Relaxed crystal structures

Th5Pd2 (C2/c), relaxed in LDA:
{"group": "C2/c", "cell": {"a": 16.71, "b": 6.277, "c": 7.188, "beta": 96.72}, "sites": [["Th", "4e", 0, 0.1208, 0.25], ["Th", "8f", 0.0955, 0.3999, 0.9249], ["Th", "8f", 0.2207, 0.1244, 0.3055], ["Pd", "8f", 0.1054, 0.1561, 0.5837]]}

Pd5S2 (C2/c), relaxed in r2SCAN:
{"group": "C2/c", "cell": {"a": 13.494, "b": 5.828, "c": 5.486, "beta": 98.44}, "sites": [["Pd", "4e", 0, 0.137, 0.25], ["Pd", "8f", 0.0995, 0.4424, 0.9295], ["Pd", "8f", 0.2196, 0.1331, 0.2647], ["S", "8f", 0.1183, 0.1838, 0.6163]]}

Th5Co2 (C2/c), relaxed in r2SCAN:
{"group": "C2/c", "cell": {"a": 16.741, "b": 6.309, "c": 6.951, "beta": 95.13}, "sites": [["Th", "4e", 0, 0.0824, 0.25], ["Th", "8f", 0.0953, 0.4155, 0.9065], ["Th", "8f", 0.212, 0.0866, 0.329], ["Co", "8f", 0.1051, 0.1845, 0.5909]]}
